Relaxed structures from a DFT study of benzene adsorbed on amorphous Al2O3 with 7.2 OH per nm²

They can include metastable forms and reference structures, such as a clean host or a free molecule. Learned potentials proposed many of the starting structures, and made any amorphous part.

A slab (Al36C6H20O61), relaxed in r2SCAN+rVV10 with the first 52 atoms held:
123
Lattice="10.3634 0 0 -0.0736 10.699 0 0 0 33" pbc="T T F"
H 0.559 4.656 5
H 9.607 0.713 5.199
H 5.632 10.403 5.731
O 0.467 5.129 5.829
O 9.748 10.666 5.761
H 9.216 6.821 6.071
O 5.081 10.394 6.52
H 5.85 3.325 6.611
H 1.074 0.032 6.696
O 8.667 6.339 6.703
O 9.895 2.857 6.856
O 7.309 9.059 6.923
O 7.394 1.112 7.008
O 5.21 2.731 7.013
O 2.407 3.369 7.13
Al 9.449 4.684 7.081
Al 1.776 5.05 7.104
O 2.843 6.349 7.106
Al 8.641 10.293 7.097
O 1.708 0.529 7.281
Al 1.059 2.227 7.485
Al 5.694 1.061 7.626
O 7.882 4.029 7.639
O 9.609 8.793 7.656
Al 5.698 9.097 7.78
Al 8.473 2.212 7.85
Al 8.071 7.673 7.858
O 3.776 9.044 8.201
Al 3.864 3.176 8.336
O 0.419 4.942 8.326
O 9.387 0.712 8.424
Al 3.141 7.388 8.432
O 4.031 1.361 8.509
O 6.329 7.542 8.528
Al 2.936 10.63 8.5
O 5.972 10.427 8.972
Al 6.879 4.149 9.114
O 0.801 2.328 9.245
O 5.134 4.168 9.174
Al 10.305 8.272 9.16
O 1.593 7.613 9.329
O 9.011 7.104 9.36
O 7.605 2.534 9.503
O 2.728 4.054 9.619
Al 0.226 0.58 9.739
O 4.096 6.629 9.674
Al 0.954 4.024 9.782
O 1.936 10.629 9.955
O 7.274 5.504 10.122
Al 5.875 6.843 10.183
O 9.971 9.604 10.252
Al 4.009 4.947 10.604
Al 5.89 10.123 10.644
Al 8.892 5.934 10.699
O 10.052 4.547 10.95
Al 8.018 1.817 11.088
Al 1.988 7.269 11.084
O 9.745 1.326 11.211
O 6.373 8.447 11.19
O 4.389 10.525 11.508
O 6.896 0.553 11.573
O 2.474 5.65 11.566
O 5.233 5.973 11.62
O 0.265 7.42 11.661
Al 2.551 10.393 11.689
O 4.515 3.571 11.772
Al 10.091 9.121 11.897
O 2.735 8.53 12.071
O 7.641 3.125 12.184
O 2.311 1.421 12.332
O 8.607 5.925 12.51
O 0.878 10.22 12.53
Al 0.398 1.2 12.712
Al 3.495 2.587 12.834
Al 6.016 3.327 12.785
Al 9.662 4.356 12.804
Al 7.06 8.501 12.87
O 8.812 8.612 12.96
Al 5.335 0.226 13.054
O 0.297 2.914 13.321
Al 2.26 5.352 13.305
Al 5.126 6.136 13.324
O 5.073 1.907 13.488
O 0.541 5.508 13.531
Al 9.953 7.035 13.457
H 1.23 3.248 13.649
O 2.621 3.739 13.797
O 6.485 7.141 13.808
O 6.614 9.984 13.781
O 9.413 0.91 13.934
O 6.045 4.712 13.918
O 3.488 6.559 13.883
Al 2.844 8.33 13.943
O 3.877 9.978 13.925
Al 7.639 5.626 14.095
O 0.976 8.041 14.173
O 8.656 4.138 14.35
Al 8.033 10.657 14.652
Al 9.153 2.503 14.86
O 8.851 6.739 14.944
H 3.898 10.098 14.89
H 0.821 8.364 15.07
O 7.594 1.566 15.327
H 8.564 7.587 15.343
O 2.992 8.569 15.711
O 8.473 9.418 15.79
H 6.932 1.785 15.995
H 2.539 1.881 16.031
O 10.17 2.463 16.247
H 3.773 4.009 16.152
H 2.985 7.792 16.27
C 3.496 1.92 16.542
C 4.181 3.127 16.632
H 0.171 3.273 16.602
H 8.952 9.674 16.579
H 3.428 10.525 17.042
C 4.03 0.771 17.119
C 5.388 3.193 17.319
H 5.918 4.136 17.397
C 5.246 0.833 17.794
C 5.92 2.047 17.908
H 5.59 10.637 18.239
H 6.859 2.101 18.448

A slab (Al36C6H20O61), relaxed in r2SCAN+rVV10 with the first 52 atoms held:
123
Lattice="10.3634 0 0 -0.0736 10.699 0 0 0 33" pbc="T T F"
H 0.559 4.656 5
H 9.607 0.713 5.199
H 5.632 10.403 5.731
O 0.467 5.129 5.829
O 9.748 10.666 5.761
H 9.216 6.821 6.071
O 5.081 10.394 6.52
H 5.85 3.325 6.611
H 1.074 0.032 6.696
O 8.667 6.339 6.703
O 9.895 2.857 6.856
O 7.309 9.059 6.923
O 7.394 1.112 7.008
O 5.21 2.731 7.013
O 2.407 3.369 7.13
Al 9.449 4.684 7.081
Al 1.776 5.05 7.104
O 2.843 6.349 7.106
Al 8.641 10.293 7.097
O 1.708 0.529 7.281
Al 1.059 2.227 7.485
Al 5.694 1.061 7.626
O 7.882 4.029 7.639
O 9.609 8.793 7.656
Al 5.698 9.097 7.78
Al 8.473 2.212 7.85
Al 8.071 7.673 7.858
O 3.776 9.044 8.201
Al 3.864 3.176 8.336
O 0.419 4.942 8.326
O 9.387 0.712 8.424
Al 3.141 7.388 8.432
O 4.031 1.361 8.509
O 6.329 7.542 8.528
Al 2.936 10.63 8.5
O 5.972 10.427 8.972
Al 6.879 4.149 9.114
O 0.801 2.328 9.245
O 5.134 4.168 9.174
Al 10.305 8.272 9.16
O 1.593 7.613 9.329
O 9.011 7.104 9.36
O 7.605 2.534 9.503
O 2.728 4.054 9.619
Al 0.226 0.58 9.739
O 4.096 6.629 9.674
Al 0.954 4.024 9.782
O 1.936 10.629 9.955
O 7.274 5.504 10.122
Al 5.875 6.843 10.183
O 9.971 9.604 10.252
Al 4.009 4.947 10.604
Al 5.882 10.122 10.642
Al 8.893 5.929 10.704
O 10.067 4.556 10.957
Al 8.008 1.818 11.093
Al 1.991 7.28 11.08
O 9.728 1.31 11.206
O 6.368 8.45 11.19
O 4.381 10.538 11.503
O 6.874 0.557 11.581
O 2.474 5.654 11.561
O 5.234 5.975 11.619
O 0.281 7.437 11.672
Al 2.546 10.397 11.688
O 4.49 3.605 11.817
Al 10.094 9.139 11.901
O 2.753 8.527 12.072
O 7.611 3.122 12.18
O 2.299 1.438 12.305
O 8.623 5.932 12.513
O 0.891 10.233 12.521
Al 0.375 1.219 12.721
Al 3.502 2.55 12.804
Al 6.015 3.333 12.816
Al 9.695 4.348 12.832
Al 7.067 8.507 12.869
Al 5.347 0.228 13.045
O 8.816 8.612 12.954
Al 2.252 5.396 13.288
Al 5.142 6.143 13.321
O 0.208 2.886 13.355
O 5.054 1.907 13.495
Al 9.953 7.052 13.455
O 0.554 5.526 13.553
H 1.594 3.339 13.815
O 2.559 3.715 13.788
O 6.494 7.147 13.804
O 6.605 9.978 13.782
O 6.04 4.721 13.935
O 3.498 6.541 13.884
Al 2.855 8.342 13.94
O 3.86 10.001 13.916
O 9.442 0.822 13.959
Al 7.652 5.633 14.102
O 0.993 8.051 14.178
O 8.653 4.167 14.364
Al 8.011 10.67 14.672
Al 9.227 2.506 14.768
O 8.856 6.77 14.946
H 3.881 10.146 14.878
H 0.867 8.298 15.102
O 7.579 1.623 15.211
H 8.552 7.615 15.338
O 3.029 8.54 15.707
H 6.897 1.889 15.838
O 8.367 9.436 15.847
O 10.16 2.44 16.228
H 3.082 7.751 16.247
H 2.185 1.809 16.306
H 3.211 4.038 16.509
H 8.941 9.669 16.578
C 3.204 1.901 16.673
C 3.776 3.162 16.805
H 10.254 3.235 16.75
C 3.927 0.77 17.043
H 3.411 10.481 16.95
C 5.06 3.3 17.319
H 5.499 4.285 17.43
C 5.219 0.904 17.546
C 5.782 2.17 17.698
H 5.782 0.022 17.831
H 6.777 2.275 18.116

A slab (Al36C6H20O61), relaxed in r2SCAN+rVV10 with the first 52 atoms held:
123
Lattice="10.3634 0 0 -0.0736 10.699 0 0 0 33" pbc="T T F"
H 0.559 4.656 5
H 9.607 0.713 5.199
H 5.632 10.403 5.731
O 0.467 5.129 5.829
O 9.748 10.666 5.761
H 9.216 6.821 6.071
O 5.081 10.394 6.52
H 5.85 3.325 6.611
H 1.074 0.032 6.696
O 8.667 6.339 6.703
O 9.895 2.857 6.856
O 7.309 9.059 6.923
O 7.394 1.112 7.008
O 5.21 2.731 7.013
O 2.407 3.369 7.13
Al 9.449 4.684 7.081
Al 1.776 5.05 7.104
O 2.843 6.349 7.106
Al 8.641 10.293 7.097
O 1.708 0.529 7.281
Al 1.059 2.227 7.485
Al 5.694 1.061 7.626
O 7.882 4.029 7.639
O 9.609 8.793 7.656
Al 5.698 9.097 7.78
Al 8.473 2.212 7.85
Al 8.071 7.673 7.858
O 3.776 9.044 8.201
Al 3.864 3.176 8.336
O 0.419 4.942 8.326
O 9.387 0.712 8.424
Al 3.141 7.388 8.432
O 4.031 1.361 8.509
O 6.329 7.542 8.528
Al 2.936 10.63 8.5
O 5.972 10.427 8.972
Al 6.879 4.149 9.114
O 0.801 2.328 9.245
O 5.134 4.168 9.174
Al 10.305 8.272 9.16
O 1.593 7.613 9.329
O 9.011 7.104 9.36
O 7.605 2.534 9.503
O 2.728 4.054 9.619
Al 0.226 0.58 9.739
O 4.096 6.629 9.674
Al 0.954 4.024 9.782
O 1.936 10.629 9.955
O 7.274 5.504 10.122
Al 5.875 6.843 10.183
O 9.971 9.604 10.252
Al 4.009 4.947 10.604
Al 5.891 10.125 10.645
Al 8.891 5.934 10.699
O 10.051 4.548 10.949
Al 8.02 1.817 11.087
Al 1.988 7.27 11.084
O 9.747 1.325 11.213
O 6.372 8.446 11.188
O 4.389 10.525 11.511
O 6.9 0.552 11.571
O 2.473 5.65 11.564
O 5.234 5.971 11.62
O 0.265 7.422 11.663
Al 2.55 10.392 11.69
O 4.515 3.569 11.774
Al 10.088 9.123 11.897
O 2.736 8.529 12.072
O 7.643 3.124 12.185
O 2.311 1.42 12.333
O 8.606 5.927 12.509
O 0.878 10.219 12.529
Al 0.4 1.199 12.714
Al 3.494 2.587 12.836
Al 6.016 3.324 12.786
Al 9.66 4.356 12.804
Al 7.058 8.498 12.868
O 8.809 8.614 12.96
Al 5.326 0.222 13.06
O 0.292 2.913 13.323
Al 2.258 5.352 13.303
Al 5.125 6.132 13.323
O 5.071 1.905 13.492
O 0.539 5.508 13.53
Al 9.953 7.037 13.457
H 1.227 3.249 13.65
O 2.616 3.74 13.792
O 6.484 7.14 13.806
O 6.608 9.98 13.778
O 9.419 0.905 13.941
O 6.045 4.71 13.919
O 3.489 6.555 13.881
Al 2.845 8.326 13.943
O 3.867 9.978 13.932
Al 7.638 5.628 14.094
O 0.978 8.04 14.175
O 8.654 4.141 14.351
Al 8.028 10.656 14.645
Al 9.146 2.504 14.853
O 8.85 6.743 14.943
H 3.885 10.104 14.896
H 0.841 8.323 15.087
O 7.578 1.571 15.298
H 8.561 7.591 15.34
O 2.99 8.547 15.714
O 8.455 9.421 15.792
H 6.88 1.796 15.926
H 2.344 2.166 16.038
O 10.155 2.465 16.247
H 3.868 4.1 16.242
H 3.028 7.761 16.259
C 3.309 2.048 16.519
H 8.952 9.676 16.571
C 4.158 3.142 16.656
H 0.072 3.282 16.657
H 2.968 10.644 16.903
C 3.693 0.805 17.013
C 5.376 3 17.312
H 6.03 3.857 17.436
C 4.924 0.654 17.646
C 5.759 1.756 17.814
H 5.151 10.381 18.019
H 6.706 1.649 18.332

A slab (Al36C6H20O61), relaxed in r2SCAN+rVV10 with the first 52 atoms held:
123
Lattice="10.3634 0 0 -0.0736 10.699 0 0 0 33" pbc="T T F"
H 0.559 4.656 5
H 9.607 0.713 5.199
H 5.632 10.403 5.731
O 0.467 5.129 5.829
O 9.748 10.666 5.761
H 9.216 6.821 6.071
O 5.081 10.394 6.52
H 5.85 3.325 6.611
H 1.074 0.032 6.696
O 8.667 6.339 6.703
O 9.895 2.857 6.856
O 7.309 9.059 6.923
O 7.394 1.112 7.008
O 5.21 2.731 7.013
O 2.407 3.369 7.13
Al 9.449 4.684 7.081
Al 1.776 5.05 7.104
O 2.843 6.349 7.106
Al 8.641 10.293 7.097
O 1.708 0.529 7.281
Al 1.059 2.227 7.485
Al 5.694 1.061 7.626
O 7.882 4.029 7.639
O 9.609 8.793 7.656
Al 5.698 9.097 7.78
Al 8.473 2.212 7.85
Al 8.071 7.673 7.858
O 3.776 9.044 8.201
Al 3.864 3.176 8.336
O 0.419 4.942 8.326
O 9.387 0.712 8.424
Al 3.141 7.388 8.432
O 4.031 1.361 8.509
O 6.329 7.542 8.528
Al 2.936 10.63 8.5
O 5.972 10.427 8.972
Al 6.879 4.149 9.114
O 0.801 2.328 9.245
O 5.134 4.168 9.174
Al 10.305 8.272 9.16
O 1.593 7.613 9.329
O 9.011 7.104 9.36
O 7.605 2.534 9.503
O 2.728 4.054 9.619
Al 0.226 0.58 9.739
O 4.096 6.629 9.674
Al 0.954 4.024 9.782
O 1.936 10.629 9.955
O 7.274 5.504 10.122
Al 5.875 6.843 10.183
O 9.971 9.604 10.252
Al 4.009 4.947 10.604
Al 5.89 10.123 10.644
Al 8.892 5.934 10.699
O 10.052 4.548 10.95
Al 8.018 1.817 11.088
Al 1.988 7.269 11.084
O 9.745 1.326 11.211
O 6.372 8.447 11.19
O 4.389 10.526 11.508
O 6.896 0.553 11.573
O 2.474 5.65 11.566
O 5.233 5.973 11.62
O 0.266 7.421 11.662
Al 2.551 10.393 11.689
O 4.514 3.571 11.773
Al 10.091 9.122 11.897
O 2.735 8.53 12.071
O 7.641 3.125 12.184
O 2.311 1.421 12.332
O 8.607 5.925 12.51
O 0.878 10.22 12.53
Al 0.398 1.2 12.712
Al 3.495 2.587 12.834
Al 6.015 3.328 12.785
Al 9.662 4.356 12.804
Al 7.06 8.502 12.871
O 8.811 8.612 12.96
Al 5.335 0.226 13.054
O 0.296 2.914 13.32
Al 2.26 5.352 13.305
Al 5.126 6.137 13.324
O 5.073 1.907 13.488
O 0.541 5.509 13.531
Al 9.953 7.036 13.457
H 1.23 3.248 13.648
O 2.62 3.739 13.796
O 6.485 7.142 13.808
O 6.614 9.984 13.782
O 9.413 0.91 13.935
O 6.045 4.713 13.918
O 3.489 6.559 13.883
Al 2.844 8.33 13.943
O 3.876 9.979 13.926
Al 7.639 5.626 14.095
O 0.976 8.041 14.174
O 8.656 4.138 14.35
Al 8.032 10.658 14.653
Al 9.153 2.504 14.86
O 8.851 6.74 14.944
H 3.898 10.097 14.891
H 0.824 8.359 15.072
O 7.595 1.567 15.329
H 8.565 7.588 15.342
O 2.991 8.57 15.711
O 8.472 9.417 15.79
H 6.932 1.787 15.996
H 2.529 1.897 16.033
H 3.774 4.021 16.14
O 10.173 2.464 16.246
H 2.997 7.794 16.27
C 3.487 1.936 16.542
C 4.178 3.14 16.624
H 0.175 3.273 16.599
H 8.958 9.671 16.576
C 4.017 0.787 17.124
H 3.41 10.543 17.053
C 5.386 3.205 17.309
H 5.921 4.145 17.38
C 5.234 0.848 17.798
C 5.914 2.059 17.904
H 5.575 10.652 18.248
H 6.853 2.112 18.444
